Relaxed crystal structures

Rb3Nb(O2)4 (I-42m), relaxed in HSEsol:
{"group": "I-42m", "cell": {"a": 7.022, "c": 7.95}, "sites": [["Rb", "2a", 0, 0, 0], ["Rb", "4d", 0, 0.5, 0.25], ["Nb", "2b", 0, 0, 0.5], ["O", "8i", 0.1359, 0.1359, 0.3172], ["O", "8i", 0.2042, 0.2042, 0.4782]]}

CsAs3O8 (C2/c), relaxed in r2SCAN:
{"group": "C2/c", "cell": {"a": 8.566, "b": 11.747, "c": 7.625, "beta": 112.7}, "sites": [["Cs", "4e", 0, 0.0763, 0.25], ["As", "4e", 0, 0.4311, 0.25], ["As", "8f", 0.1222, 0.3267, 0.9284], ["O", "8f", 0.1038, 0.3244, 0.68], ["O", "8f", 0.1131, 0.3417, 0.1707], ["O", "8f", 0.1403, 0.4896, 0.9272], ["O", "8f", 0.1504, 0.1734, 0.9702]]}

CsSb3O8 (C2/c), relaxed in r2SCAN:
{"group": "C2/c", "cell": {"a": 9.085, "b": 13.018, "c": 8.224, "beta": 112.25}, "sites": [["Cs", "4e", 0, 0.1039, 0.25], ["Sb", "4e", 0, 0.4374, 0.25], ["Sb", "8f", 0.1261, 0.3309, 0.9327], ["O", "8f", 0.1069, 0.336, 0.6822], ["O", "8f", 0.1169, 0.3446, 0.1721], ["O", "8f", 0.1471, 0.4876, 0.938], ["O", "8f", 0.1415, 0.1796, 0.9701]]}

NaTa3O8 (C2/c), relaxed in r2SCAN:
{"group": "C2/c", "cell": {"a": 9.617, "b": 11.715, "c": 5.164, "beta": 91.87}, "sites": [["Na", "4e", 0, 0.1488, 0.25], ["Ta", "4e", 0, 0.6703, 0.25], ["Ta", "8f", 0.2496, 0.0866, 0.738], ["O", "8f", 0.1116, 0.3251, 0.0766], ["O", "8f", 0.124, 0.1991, 0.6291], ["O", "8f", 0.1288, 0.4339, 0.5877], ["O", "8f", 0.1558, 0.0403, 0.0367]]}
